Relaxed structures from a DFT study of an O vacancy near the interface of Si2N2O on Si(001)

They can include metastable forms and reference structures, such as a clean host or a free molecule. Learned potentials proposed many of the starting structures, and made any amorphous part.

A periodic cell (H16N100O49Si322, charge +1, net moment 1 μB), relaxed in HSE06:
487
Lattice="11.5491 11.5491 0 -11.5491 11.5491 0 -0.0578 0.2343 28.0609" pbc="T T T"
O -4.217 7.489 0.086
O 7.313 7.516 0.142
N -0.186 0.267 0.159
N -0.189 11.72 0.185
N -7.994 14.914 0.335
N 3.538 14.853 0.38
Si -2.01 3.902 0.722
Si -4.995 11.5 0.689
Si 6.571 11.514 0.678
Si -5.681 7.652 0.842
Si -6.384 15.297 0.838
Si 5.847 7.656 0.891
Si 1.372 7.766 0.91
Si -10.128 11.903 0.888
Si 1.411 11.855 0.912
Si 5.131 15.239 0.943
Si -1.947 15.403 0.876
Si 1.384 19.295 0.937
Si -1.063 7.797 1.016
Si -1.82 11.619 1
Si 9.745 11.662 0.98
Si 2.124 4.03 1.126
Si -1.035 19.319 1.054
Si 2.124 15.551 1.169
Si -9.631 9.81 2.033
Si -1.905 5.856 2.092
Si -5.583 9.652 2.1
Si 5.96 9.674 2.104
Si 1.915 9.794 2.06
Si -5.683 13.408 2.072
Si 5.848 13.363 2.132
Si 5.611 5.715 2.183
Si 5.594 17.273 2.178
Si -1.881 17.398 2.159
Si -1.769 21.226 2.243
Si -1.983 2.063 2.26
Si -1.777 9.66 2.277
Si -1.953 13.549 2.333
Si 1.721 2.099 2.408
Si 1.942 5.979 2.361
Si 1.705 13.613 2.429
Si 1.95 17.513 2.391
Si -3.895 5.816 3.442
Si -7.637 9.761 3.381
Si 3.911 9.763 3.397
Si -7.691 13.485 3.465
Si 3.836 13.457 3.499
Si -3.89 17.361 3.465
Si -0.052 5.77 3.601
Si -3.759 9.612 3.574
Si 7.802 9.62 3.559
Si 0.11 9.737 3.634
Si -3.9 13.539 3.601
Si 7.663 13.541 3.602
Si -0.032 17.317 3.647
Si 0.114 21.297 3.613
Si -0.145 2.049 3.74
Si 3.847 5.921 3.686
Si 3.855 17.476 3.705
Si -0.127 13.562 3.799
Si -3.863 3.943 4.899
Si -3.855 7.7 4.916
Si 0.002 7.755 4.925
Si -7.668 7.901 4.92
Si 3.887 7.89 4.915
Si -7.695 11.608 4.871
Si -3.845 11.577 4.914
Si 3.845 11.593 4.904
Si 7.719 11.578 4.911
Si -7.696 15.429 4.869
Si 3.855 15.425 4.877
Si -3.862 15.484 4.909
Si -3.851 19.259 4.914
Si 0.011 19.321 4.931
Si -0.014 0.078 5.007
Si -0.006 11.598 5.049
Si -0.05 3.947 5.054
Si -0.043 15.483 5.082
Si -1.991 3.94 6.335
Si 1.949 3.894 6.273
Si -1.933 7.747 6.298
Si -5.768 7.801 6.303
Si 1.943 7.779 6.274
Si 5.785 7.803 6.303
Si -9.6 11.627 6.286
Si -5.782 11.608 6.259
Si -1.962 11.593 6.338
Si 1.951 11.61 6.323
Si 5.778 11.609 6.26
Si 9.599 11.597 6.33
Si 1.957 15.44 6.29
Si -5.792 15.485 6.255
Si -1.992 15.484 6.348
Si 5.761 15.484 6.255
Si -1.929 19.302 6.297
Si 1.945 19.339 6.283
Si 1.952 5.824 7.615
Si 5.747 5.842 7.639
Si -5.781 13.557 7.612
Si 5.774 13.557 7.614
Si 1.953 17.378 7.62
Si 5.744 17.39 7.64
Si -1.953 5.841 7.692
Si -9.633 9.708 7.654
Si -5.779 9.723 7.667
Si -1.966 9.673 7.686
Si 1.917 9.686 7.667
Si 5.774 9.723 7.667
Si 9.59 9.679 7.683
Si -9.616 13.546 7.651
Si -1.961 13.541 7.671
Si 1.937 13.542 7.666
Si 9.591 13.546 7.662
Si -1.952 17.393 7.692
Si -0.011 2.002 8.991
Si -3.892 5.834 9.028
Si 0.019 5.8 8.981
Si 3.833 5.818 9.016
Si -7.711 9.718 9.022
Si -0.011 9.688 9.017
Si 3.844 9.712 9.027
Si -7.696 13.572 8.995
Si -3.887 13.553 9.015
Si -0.012 13.55 8.997
Si 3.861 13.572 9
Si 7.668 13.557 9.014
Si -3.891 17.384 9.028
Si 0.019 17.351 8.982
Si 3.834 17.369 9.02
Si -0.007 21.244 9.015
Si -3.885 9.719 9.055
Si 7.67 9.723 9.052
Si 0.007 7.722 10.32
Si 3.832 7.753 10.335
Si 0.012 19.275 10.317
Si 3.828 19.308 10.334
Si -0.015 0.096 10.359
Si -0.003 3.898 10.395
Si -3.903 7.764 10.36
Si 7.65 7.767 10.357
Si -0.014 11.641 10.358
Si -7.71 11.676 10.367
Si -3.889 11.666 10.407
Si 3.843 11.675 10.368
Si 7.666 11.669 10.406
Si -0.003 15.45 10.396
Si -7.73 15.453 10.416
Si -3.886 15.451 10.411
Si 3.821 15.455 10.42
Si 7.664 15.453 10.413
Si -1.934 7.728 11.632
Si -1.93 19.279 11.629
Si -5.829 7.731 11.709
Si 5.726 7.73 11.706
Si 1.918 7.76 11.69
Si -9.638 11.713 11.719
Si -1.933 11.652 11.719
Si 1.913 11.717 11.716
Si 9.618 11.658 11.723
Si 1.918 19.311 11.693
Si -1.936 3.894 11.76
Si 1.893 3.897 11.812
Si -5.822 11.677 11.771
Si 5.732 11.681 11.771
Si -5.815 15.431 11.789
Si -1.937 15.442 11.757
Si 5.736 15.436 11.793
Si 1.894 15.451 11.813
Si -1.931 9.655 12.942
Si 1.897 9.747 12.943
Si -1.921 21.207 12.939
Si -9.649 9.744 12.953
Si -5.861 9.68 12.989
Si 5.694 9.682 12.983
Si -1.977 5.861 13.054
Si 1.914 5.871 13.109
Si -5.806 17.369 13.107
Si -1.977 17.41 13.05
Si 1.916 17.424 13.113
Si 5.737 17.371 13.115
Si -1.897 1.983 13.176
Si -1.895 13.528 13.165
Si -9.668 13.542 13.258
Si 1.885 13.548 13.257
Si -5.837 13.558 13.251
Si 5.719 13.563 13.252
Si -3.888 9.546 14.201
Si 7.67 9.55 14.192
Si -7.786 9.698 14.34
Si 3.763 9.709 14.323
Si -0.008 9.83 14.27
Si -0.006 21.377 14.279
Si -0.063 5.993 14.386
Si -0.064 17.545 14.384
Si -3.88 5.785 14.458
Si 3.844 5.802 14.497
Si -3.82 13.481 14.508
Si 7.729 13.494 14.525
Si -3.878 17.328 14.456
Si 3.84 17.358 14.511
Si -0.041 2.04 14.689
Si -7.772 13.525 14.703
Si 3.786 13.542 14.7
Si -0.041 13.591 14.679
Si -3.905 11.368 15.591
Si 7.658 11.368 15.588
Si -3.967 7.754 15.725
Si 3.752 7.813 15.694
Si -0.042 8.004 15.657
Si -3.952 19.307 15.712
Si 3.754 19.359 15.726
Si -0.034 19.55 15.666
Si -0.011 4.19 15.847
Si -0.011 15.74 15.838
Si -3.744 3.902 15.893
Si -7.773 11.433 15.918
Si 3.784 11.45 15.898
Si -0.129 11.498 15.929
Si -3.743 15.43 15.875
Si -0.124 23.042 15.943
Si 3.793 3.999 16.068
Si 3.797 15.556 16.083
Si -2.016 8.233 16.9
Si -5.719 10.681 16.892
Si 5.836 10.698 16.878
Si -2.009 19.781 16.909
Si 5.638 8.185 17.008
Si 1.833 7.875 17.065
Si -5.914 8.172 17.057
Si 1.829 19.415 17.094
Si -2.199 11.123 17.161
Si 1.81 11.121 17.241
Si 9.355 11.121 17.173
Si -5.665 15.183 17.193
Si 5.889 15.237 17.226
Si -1.835 4.432 17.306
Si 1.789 4.64 17.318
Si -9.748 11.094 17.273
Si -1.839 15.969 17.293
Si 1.782 16.192 17.318
N 1.667 6.308 18.012
N 1.887 9.461 17.961
N -2.469 9.596 18.044
O 9.27 12.55 18.022
O -2.271 12.553 18.009
N 1.669 17.847 18.029
N 1.851 20.989 18.009
N 9.09 9.592 18.07
H -1.526 3.367 18.282
N -5.479 13.726 18.253
N 6.09 13.758 18.255
H -1.519 14.911 18.272
Si -1.808 6.593 18.447
O 5.301 7.248 18.362
O -6.251 7.26 18.424
Si -1.802 18.125 18.441
O 1.49 3.497 18.482
O 1.459 15.063 18.486
N -9.644 12.197 18.619
N 1.911 12.227 18.592
N -5.247 16.221 18.578
N 6.285 16.246 18.635
Si -5.411 12.029 18.726
Si 6.155 12.072 18.7
N -3.313 7.164 19.081
N -3.304 18.706 19.09
Si 5.45 5.942 19.319
Si 1.712 2.202 19.419
Si 1.695 13.774 19.422
Si 5.474 17.53 19.428
Si 8.292 8.845 19.481
Si -3.271 8.856 19.468
Si -2.716 13.004 19.486
Si 8.832 13.01 19.499
Si -4.921 14.803 19.484
Si 6.621 14.819 19.513
N -0.555 7.056 19.625
N -6.71 11.205 19.61
N 4.844 11.272 19.58
N -0.552 18.562 19.631
Si 1.081 6.562 19.654
Si 1.627 9.476 19.657
Si -8.255 11.876 19.712
Si 3.284 11.92 19.69
Si 1.1 18.084 19.68
Si 1.625 20.988 19.717
N 4.065 5.112 19.913
H -3.667 6.684 19.901
O -4.756 9.385 19.932
N -4.069 12.026 19.875
N 7.477 12.027 19.888
H -3.661 18.209 19.896
O 6.815 9.386 19.977
O 0.056 9.668 20.017
N -8.198 13.582 19.966
N 3.338 13.619 19.962
N -3.325 14.564 19.965
N 8.219 14.561 19.987
N 4.083 16.686 20.011
O 0.059 21.158 20.135
N 2.069 7.923 20.307
N 2.082 19.438 20.352
O -1.448 12.722 20.453
O 10.099 12.716 20.467
N -9.042 10.618 20.623
N 2.509 10.64 20.585
Si -7.452 14.957 20.622
Si -0.723 8.41 20.703
Si 5.481 10.083 20.68
Si 4.089 14.972 20.669
Si -0.724 19.868 20.75
N 1.318 5.329 20.765
O -5.311 6.485 20.831
O 6.178 6.465 20.753
Si -6.053 10.009 20.758
O -5.86 14.693 20.82
O 5.68 14.663 20.841
N 1.316 16.858 20.801
N 0.787 2.506 20.935
N -2.34 8.797 20.931
N 0.782 14.046 20.943
N -2.348 20.287 20.978
Si 2.983 5.475 21.179
N 4.662 8.676 21.312
Si 2.973 17.023 21.257
N -6.851 8.6 21.463
Si -0.715 2.073 21.598
Si -4.064 11.878 21.589
Si 7.49 11.875 21.6
Si -0.725 13.616 21.599
Si -3.137 14.803 21.679
Si 8.414 14.801 21.699
O -1.527 3.491 21.804
Si 1.333 3.919 21.775
N 3.05 3.897 21.835
Si 3.019 8.151 21.757
O -1.53 15.041 21.798
Si 1.311 15.45 21.813
Si 3.045 19.673 21.82
Si 5.713 7.479 21.915
N 3.03 15.429 21.891
N -5.528 11.128 21.991
N 6.029 11.087 22.012
Si -5.666 7.451 22.116
H -3.875 15.976 22.139
H -3.891 4.407 22.159
O -0.038 8.195 22.166
O -0.119 19.555 22.226
Si -9.141 10.768 22.299
Si 2.408 10.789 22.262
N -2.849 10.974 22.343
N 3.12 6.59 22.441
N 8.698 10.958 22.368
Si -2.882 9.29 22.475
Si 8.755 9.298 22.512
N -3.523 13.311 22.487
N 8.037 13.293 22.503
N 3.049 18.127 22.53
N -4.398 8.473 22.744
O 3.61 11.725 22.707
O 1.071 11.439 22.831
O -10.451 11.488 22.848
O -7.928 11.654 22.798
N 7.105 8.41 22.877
N -9.066 9.233 22.986
N 2.587 9.262 22.962
H 6.551 9.244 23.134
N -0.792 1.426 23.221
Si -6.403 11.848 23.244
Si 5.118 11.881 23.224
N -0.81 12.967 23.218
H -5.472 14.045 23.315
N 0.834 4.304 23.433
N 5.343 6.694 23.431
Si -2.42 12.258 23.411
Si 9.15 12.269 23.43
N -6.356 13.562 23.366
N 5.146 13.588 23.381
H 6.019 14.091 23.435
N -6.178 6.38 23.475
N 0.746 15.807 23.469
H -4.773 8.812 23.628
Si -0.459 8.08 23.728
Si -0.524 19.481 23.792
Si 0.856 1.155 23.884
O -3.605 6.052 23.861
N -1.019 6.506 23.937
N -1.825 9.122 23.9
Si 0.798 12.634 23.895
N -9.299 13.74 23.914
N -1.834 20.622 23.947
Si 3.822 6.029 23.977
N 2.171 13.688 23.969
Si 3.765 17.519 24.002
O -3.79 17.496 24.08
N -1.191 17.96 24.069
Si 6.741 7.17 24.169
Si -7.628 14.175 24.279
Si 3.844 14.156 24.308
N 3.583 4.357 24.388
Si -0.222 5.118 24.429
N 3.467 15.865 24.452
Si -0.321 16.586 24.492
Si 1.956 3.739 24.637
Si -5.022 5.97 24.616
Si 2.196 9.364 24.623
Si 2.065 20.853 24.641
Si 1.859 15.242 24.704
Si -2.341 5.947 24.819
N 0.877 8.231 24.82
N -6.107 11.356 24.843
N 5.42 11.357 24.81
N 0.819 19.639 24.847
H -10.044 10.587 24.947
H 1.8 10.709 24.909
N 8.565 11.547 24.931
N -3.005 11.563 24.914
N -1.662 4.365 25.013
Si -2.483 17.348 25.002
H 5.172 10.431 25.135
H -6.334 10.425 25.162
N -1.733 15.816 25.158
O 6.561 16.028 25.249
Si -2.336 10.023 25.274
Si 9.355 10.075 25.32
N 3.204 6.816 25.382
O 0.565 12.225 25.448
N 3.196 18.329 25.42
O -10.878 12.427 25.468
O 6.571 7.768 25.635
O -8.216 9.309 25.727
O 3.454 9.312 25.722
O -5.116 7.123 25.764
N 0.672 5.56 25.873
Si 1.505 7.009 25.86
N -7.387 13.645 25.945
N 0.672 17.001 25.89
Si 1.504 18.462 25.897
N 4.14 13.617 25.967
O -3.468 9.188 26.097
Si -6.1 12.54 26.082
Si 5.448 12.536 26.061
N 6.899 13.507 26.123
O -0.9 22.116 26.15
O -2.643 6.685 26.235
N -4.642 13.492 26.172
N 1.71 3.315 26.303
O -1.125 10.446 26.283
N 9.827 13.305 26.298
Si -1.76 3.45 26.442
O 8.467 9.268 26.401
Si -3.266 12.49 26.398
Si 8.296 12.54 26.382
N -1.724 13.228 26.382
N 1.653 14.75 26.366
O -2.774 18.156 26.375
Si 11.069 12.112 26.528
Si -3.854 7.709 26.597
Si 3.538 7.964 26.643
Si -0.546 11.969 26.563
Si -1.763 14.898 26.601
Si 6.908 15.17 26.606
Si 3.506 19.515 26.646
Si -4.52 15.16 26.662
Si -3.747 19.404 26.716
Si -8.565 14.02 27.124
Si 0.833 4.442 27.246
Si 2.969 13.957 27.166
Si 0.835 15.922 27.301
N -3.144 3.877 27.371
N 1.981 7.693 27.377
N 1.965 19.183 27.404
O -6.093 11.687 27.478
O 5.494 11.676 27.452
O -5.738 15.844 27.452
N -3.119 15.291 27.603
O 5.821 15.752 27.605
N -0.722 3.982 27.686
O 4.706 7.99 27.719
O -6.859 8.071 27.707
H -1.536 8.169 27.668
H -1.46 19.604 27.689
O 2.438 12.536 27.811
O -9.123 12.615 27.778
N -0.702 15.48 27.792
N -3.39 11.81 28.032
N 8.179 11.87 28.014

A periodic cell (H16N100O49Si322), relaxed in HSE06:
487
Lattice="11.5491 11.5491 0 -11.5491 11.5491 0 -0.0578 0.2343 28.0609" pbc="T T T"
O -4.21 7.505 0.092
O 7.362 7.511 0.111
N -0.225 0.231 0.17
N -0.227 11.796 0.165
N -8.039 14.876 0.346
N 3.504 14.882 0.368
Si -2.052 3.924 0.733
Si -5.007 11.546 0.662
Si 6.54 11.512 0.684
Si -2.067 15.508 0.719
Si -5.67 7.653 0.857
Si 5.892 7.653 0.863
Si 1.357 7.769 0.915
Si -10.17 11.882 0.892
Si 1.375 11.89 0.893
Si -6.433 15.275 0.863
Si 5.097 15.254 0.941
Si 1.362 19.319 0.907
Si -1.08 7.822 1.012
Si -1.858 11.689 0.964
Si 9.7 11.663 0.986
Si -1.074 19.377 1.015
Si 2.091 4.021 1.134
Si 2.079 15.576 1.139
Si -9.656 9.812 2.041
Si 1.89 9.816 2.04
Si -1.93 5.881 2.095
Si -5.594 9.679 2.075
Si 5.959 9.664 2.101
Si -5.724 13.404 2.091
Si 5.814 13.372 2.128
Si -1.93 17.444 2.1
Si 5.591 5.722 2.17
Si -1.804 9.709 2.24
Si -2.029 13.644 2.242
Si 5.582 17.279 2.189
Si -2.02 2.074 2.257
Si -1.793 21.246 2.265
Si 1.678 2.091 2.406
Si 1.92 5.98 2.365
Si 1.672 13.643 2.412
Si 1.919 17.536 2.366
Si -7.65 9.774 3.37
Si 3.894 9.77 3.377
Si -3.912 5.826 3.453
Si -7.732 13.486 3.47
Si 3.803 13.475 3.491
Si -3.912 17.376 3.451
Si -0.075 5.782 3.601
Si -3.774 9.637 3.556
Si 7.781 9.631 3.574
Si 0.081 9.764 3.609
Si -3.923 13.561 3.588
Si 7.629 13.552 3.601
Si -0.074 17.335 3.603
Si 0.093 21.307 3.622
Si -0.182 2.054 3.742
Si 3.831 5.936 3.679
Si -0.194 13.608 3.736
Si 3.823 17.492 3.691
Si 3.835 3.892 4.863
Si -3.878 3.951 4.904
Si -3.872 7.723 4.906
Si -0.021 7.778 4.909
Si -7.685 7.912 4.912
Si 3.865 7.904 4.907
Si -7.715 11.612 4.874
Si -3.855 11.597 4.902
Si 3.825 11.603 4.888
Si 7.698 11.593 4.916
Si 3.832 15.441 4.868
Si -3.878 15.501 4.901
Si -3.872 19.265 4.916
Si -0.017 19.324 4.919
Si -0.033 0.088 5.014
Si -0.041 11.64 5.007
Si -0.071 3.955 5.052
Si -0.072 15.506 5.051
Si -5.807 15.495 6.249
Si -2.006 3.945 6.339
Si 1.932 3.903 6.268
Si -5.783 7.814 6.296
Si -1.949 7.761 6.29
Si 1.921 7.794 6.263
Si 5.763 7.811 6.299
Si -9.617 11.634 6.29
Si -5.793 11.621 6.251
Si -1.975 11.607 6.328
Si 1.92 11.63 6.293
Si 5.755 11.619 6.257
Si 9.581 11.605 6.335
Si -2.006 15.495 6.339
Si 1.929 15.452 6.271
Si 5.741 15.495 6.251
Si -1.948 19.307 6.297
Si 1.924 19.345 6.271
Si 1.937 5.836 7.607
Si 5.733 5.85 7.637
Si -5.788 13.567 7.608
Si 5.76 13.566 7.611
Si 1.939 17.385 7.611
Si 5.734 17.401 7.636
Si 1.925 2.006 7.651
Si -1.964 5.852 7.687
Si -9.649 9.71 7.651
Si -5.788 9.734 7.661
Si -1.974 9.686 7.679
Si 1.896 9.706 7.65
Si 5.76 9.732 7.664
Si 9.576 9.684 7.684
Si -1.969 13.552 7.665
Si 1.922 13.553 7.652
Si 9.582 13.552 7.668
Si -1.964 17.399 7.691
Si -0.017 2.006 8.995
Si -3.9 5.84 9.026
Si 0.009 5.806 8.978
Si 3.82 5.825 9.011
Si -7.72 9.723 9.017
Si -0.022 9.696 9.015
Si 3.826 9.722 9.017
Si -7.702 13.578 8.993
Si -3.892 13.56 9.013
Si -0.019 13.554 8.995
Si 3.846 13.577 8.994
Si 7.657 13.56 9.014
Si -3.901 17.389 9.027
Si 0.01 17.355 8.981
Si 3.822 17.373 9.012
Si -0.018 21.247 9.016
Si -3.892 9.727 9.05
Si 7.657 9.726 9.053
Si 0.005 7.727 10.318
Si 3.824 7.761 10.329
Si 0.006 19.277 10.319
Si 3.825 19.311 10.329
Si -0.018 0.098 10.362
Si -0.006 3.905 10.396
Si -3.904 7.771 10.357
Si 7.644 7.77 10.358
Si -0.017 11.646 10.362
Si -7.712 11.68 10.366
Si -3.889 11.671 10.406
Si 3.836 11.679 10.366
Si 7.659 11.671 10.408
Si -7.734 15.46 10.415
Si -3.888 15.456 10.412
Si -0.006 15.452 10.397
Si 3.816 15.459 10.416
Si 7.661 15.456 10.412
Si -1.934 7.729 11.633
Si -1.934 19.28 11.634
Si -5.829 7.73 11.704
Si 5.719 7.73 11.706
Si 1.917 7.761 11.691
Si -9.637 11.715 11.721
Si -1.934 11.656 11.725
Si 1.913 11.713 11.722
Si 9.614 11.655 11.726
Si 1.918 19.31 11.691
Si -1.937 3.894 11.762
Si 1.893 3.901 11.814
Si -5.821 11.679 11.771
Si 5.727 11.678 11.773
Si -5.817 15.435 11.789
Si -1.937 15.443 11.762
Si 1.894 15.449 11.814
Si 5.733 15.433 11.79
Si -1.919 9.655 12.945
Si -1.924 21.204 12.948
Si -9.644 9.743 12.952
Si -5.852 9.678 12.986
Si 1.91 9.741 12.954
Si 5.696 9.677 12.99
Si -1.972 5.861 13.058
Si 1.921 5.874 13.113
Si -5.804 17.369 13.111
Si -1.973 17.411 13.057
Si 1.922 17.422 13.112
Si 5.746 17.369 13.11
Si -1.893 1.981 13.177
Si -1.892 13.53 13.177
Si -9.662 13.546 13.26
Si 1.889 13.544 13.261
Si -5.83 13.562 13.252
Si 5.72 13.56 13.253
Si -3.877 9.54 14.199
Si 7.668 9.54 14.207
Si -7.777 9.695 14.336
Si 3.775 9.691 14.343
Si 0.005 9.823 14.278
Si 0 21.373 14.279
Si -0.054 5.991 14.39
Si -0.054 17.541 14.388
Si -3.874 5.777 14.463
Si 3.851 5.801 14.506
Si -3.818 13.489 14.522
Si 7.732 13.486 14.525
Si -3.874 17.328 14.463
Si 3.853 17.349 14.504
Si -0.034 2.039 14.691
Si -7.761 13.531 14.704
Si 3.79 13.527 14.707
Si -0.032 13.585 14.691
Si -3.889 11.363 15.586
Si 7.657 11.363 15.596
Si -3.942 7.748 15.728
Si 3.779 7.797 15.729
Si -0.016 7.997 15.669
Si -3.951 19.296 15.734
Si 3.776 19.351 15.718
Si -0.024 19.546 15.668
Si 0.002 15.737 15.847
Si -3.736 3.889 15.897
Si 0.001 4.19 15.851
Si -7.753 11.436 15.907
Si 3.798 11.431 15.914
Si -0.102 11.487 15.944
Si -3.737 15.441 15.896
Si -0.111 23.039 15.943
Si 3.804 4.001 16.079
Si 3.811 15.547 16.078
Si -1.989 8.221 16.91
Si -5.703 10.681 16.886
Si 5.846 10.676 16.9
Si -1.997 19.769 16.913
Si 1.856 7.856 17.092
Si -5.892 8.167 17.052
Si 5.655 8.161 17.074
Si 1.852 19.41 17.081
Si -2.179 11.114 17.155
Si 9.364 11.113 17.167
Si -5.658 15.214 17.224
Si 5.896 15.2 17.229
Si -1.821 4.427 17.312
Si 1.8 4.637 17.331
Si -9.721 11.099 17.261
Si 1.835 11.089 17.271
Si -1.82 15.974 17.308
Si 1.804 16.183 17.322
N 1.691 6.295 18.037
N 1.916 9.431 17.993
N -2.443 9.59 18.043
O -2.26 12.546 17.994
O 9.285 12.541 18.012
N 1.688 17.845 18.022
N 1.906 20.989 17.98
N 9.097 9.585 18.051
H -1.502 3.353 18.273
N -5.47 13.735 18.25
N 6.086 13.725 18.264
H -1.492 14.901 18.267
O -6.216 7.244 18.413
O 5.334 7.251 18.445
O 1.498 3.493 18.488
Si -1.768 6.586 18.467
O 1.512 15.031 18.475
Si -1.78 18.131 18.466
N -9.613 12.201 18.609
N 1.948 12.189 18.618
N -5.249 16.228 18.625
N 6.312 16.222 18.623
Si -5.394 12.038 18.714
Si 6.156 12.025 18.736
N -3.276 7.161 19.093
N -3.286 18.702 19.101
Si 1.728 2.199 19.426
Si 5.504 5.96 19.441
Si 1.744 13.742 19.42
Si 5.508 17.511 19.416
Si 8.309 8.847 19.485
Si -3.239 8.855 19.473
Si -2.699 12.999 19.473
Si 8.847 12.991 19.494
Si -4.911 14.796 19.496
Si 6.644 14.793 19.505
N -6.689 11.207 19.592
N 4.868 11.186 19.62
N -0.524 18.587 19.641
Si 1.13 6.547 19.696
N -0.515 7.038 19.652
Si 1.678 9.435 19.701
Si -8.231 11.883 19.708
Si 3.329 11.873 19.723
Si 1.119 18.096 19.675
Si 1.665 20.994 19.685
H -3.636 6.683 19.912
O -4.724 9.39 19.927
N -4.054 12.025 19.864
N 7.495 12.013 19.883
N -3.304 14.557 19.942
H -3.639 18.224 19.924
N 4.107 5.116 20.005
O 6.832 9.373 19.967
O 0.103 9.639 20.044
N -8.181 13.589 19.972
N 3.383 13.583 19.972
N 8.244 14.549 19.967
N 4.116 16.668 19.99
O 0.092 21.192 20.041
N 2.113 19.447 20.332
N 2.132 7.893 20.356
O -1.425 12.715 20.432
O 10.122 12.705 20.449
N -9.013 10.616 20.609
N 2.545 10.607 20.624
Si -0.694 8.394 20.727
Si -6.032 10.012 20.741
Si -7.432 14.951 20.663
Si 4.125 14.952 20.66
Si -0.696 19.939 20.724
N 1.354 5.309 20.803
O -5.282 6.47 20.822
Si 5.522 9.984 20.779
O -5.839 14.649 20.836
O 5.715 14.659 20.844
N 1.35 16.851 20.771
N 0.802 2.487 20.938
N -2.31 8.803 20.937
N 0.815 14.032 20.928
O -5.286 17.976 20.862
N -2.309 20.346 20.942
Si 3.006 17.013 21.233
Si 3.012 5.461 21.261
N -6.816 8.591 21.428
N 4.77 8.552 21.489
Si -0.708 2.058 21.592
Si -4.059 11.89 21.58
Si 7.488 11.867 21.598
Si -0.7 13.613 21.574
Si -3.108 14.812 21.651
Si 8.428 14.793 21.682
O -1.513 3.48 21.789
Si 1.344 3.89 21.797
Si 3.109 8.117 21.825
O -1.5 15.04 21.761
Si 1.348 15.442 21.781
Si 3.082 19.672 21.795
N 3.063 3.863 21.888
N 3.064 15.421 21.872
N -5.529 11.145 21.977
N 6.026 11.115 22.01
H -3.862 4.416 22.129
Si -5.64 7.448 22.099
H -3.85 15.988 22.08
Si 5.933 7.366 22.182
O -0.036 8.18 22.199
O -0.038 19.714 22.193
Si -9.132 10.763 22.284
Si 2.425 10.763 22.297
N -2.848 10.984 22.338
N 8.696 10.955 22.352
N 3.111 6.569 22.531
Si -2.863 9.3 22.477
Si 8.685 9.269 22.491
N -3.511 13.326 22.467
N 8.035 13.3 22.486
N 3.073 18.124 22.502
N -4.377 8.474 22.734
N 7.236 8.345 22.807
O -10.477 11.425 22.826
O 1.08 11.427 22.839
O -7.943 11.692 22.771
O 3.612 11.706 22.761
N -8.976 9.237 22.977
N 2.585 9.239 22.996
N -0.809 1.407 23.209
Si -6.415 11.871 23.22
Si 5.135 11.861 23.241
N -0.797 12.972 23.195
H -5.559 14.113 23.288
N 0.792 4.261 23.438
Si -2.414 12.278 23.393
Si 9.129 12.25 23.408
N -6.413 13.585 23.369
N 5.159 13.575 23.391
H 6.035 14.075 23.422
N 0.807 15.819 23.423
N -6.165 6.391 23.465
N 5.421 6.262 23.561
H -4.756 8.801 23.621
Si -0.462 8.08 23.759
H 6.995 8.478 23.787
Si -0.471 19.608 23.752
Si 0.793 1.071 23.885
O -3.604 6.056 23.874
N -1.82 9.145 23.917
Si 0.807 12.638 23.881
N -1.062 18.037 23.939
N -1.814 20.68 23.924
Si 3.787 5.952 24.02
N -1.027 6.507 23.965
N -9.389 13.678 23.957
N 2.185 13.687 23.96
O -3.661 17.347 23.983
Si 3.777 17.524 23.984
Si -7.721 14.145 24.275
Si 3.859 14.155 24.299
Si -0.242 5.104 24.427
N 3.488 15.868 24.439
Si -0.233 16.653 24.41
N 3.47 4.303 24.46
Si -5.024 5.983 24.62
Si 2.176 20.888 24.631
Si 1.859 3.681 24.691
Si 2.185 9.348 24.651
Si 1.88 15.243 24.675
Si -2.349 5.947 24.843
N -6.1 11.393 24.818
N 5.421 11.364 24.838
Si -5.057 17.28 24.805
N 0.865 19.743 24.841
N 0.87 8.208 24.857
H -9.812 10.671 24.922
H 1.754 10.684 24.938
N -3.021 11.61 24.902
N 8.522 11.577 24.915
Si -2.347 17.452 24.862
N -1.68 4.363 25.036
N -1.638 15.888 25.04
H 5.282 10.413 25.143
H -6.3 10.462 25.155
Si 9.189 10.037 25.285
Si -2.354 10.067 25.278
O 6.545 16.046 25.26
N 3.206 6.788 25.42
O -11.007 12.232 25.442
O 0.548 12.262 25.439
N 3.208 18.348 25.397
O -8.117 9.307 25.731
O 6.448 7.033 25.827
O -5.118 7.145 25.762
O 3.435 9.3 25.752
N 0.697 5.506 25.862
Si 1.512 6.976 25.878
N -7.448 13.632 25.942
N 0.692 17.066 25.852
Si 1.515 18.526 25.868
Si -6.106 12.604 26.031
N 4.118 13.632 25.969
O -3.478 9.216 26.1
O 8.043 9.177 26.075
Si 5.417 12.541 26.078
N -4.675 13.626 26.058
O -2.65 6.703 26.249
N 6.863 13.521 26.151
O -2.606 18.261 26.246
N 1.608 3.213 26.348
O -1.154 10.509 26.289
Si -3.304 12.603 26.345
N -1.751 13.314 26.338
N 9.792 13.296 26.336
N 1.628 14.788 26.341
O -1.17 22.037 26.308
Si 8.254 12.542 26.377
Si -1.788 3.44 26.463
Si -0.582 12.04 26.541
Si 10.962 12.021 26.547
Si -1.777 14.999 26.47
Si -4.67 15.337 26.483
Si -3.858 7.733 26.598
Si 6.878 15.183 26.617
Si -3.85 19.244 26.611
Si 3.539 19.506 26.643
Si 3.54 7.949 26.661
Si -8.615 13.972 27.139
Si 2.938 13.987 27.15
Si 0.797 4.41 27.263
N -3.186 15.493 27.345
Si 0.798 15.972 27.257
N -3.176 3.89 27.383
N 1.979 7.663 27.4
O -6.072 11.765 27.434
N 1.981 19.217 27.387
O 5.445 11.691 27.476
O -5.805 15.842 27.491
O 5.792 15.781 27.609
N -0.763 3.998 27.709
O -6.85 8.035 27.728
O 4.709 8.035 27.737
H -1.537 8.176 27.659
N -0.761 15.559 27.72
H -1.543 19.744 27.668
O -9.14 12.556 27.795
O 2.402 12.57 27.796
N -3.422 11.907 27.984
N 8.137 11.853 28.014
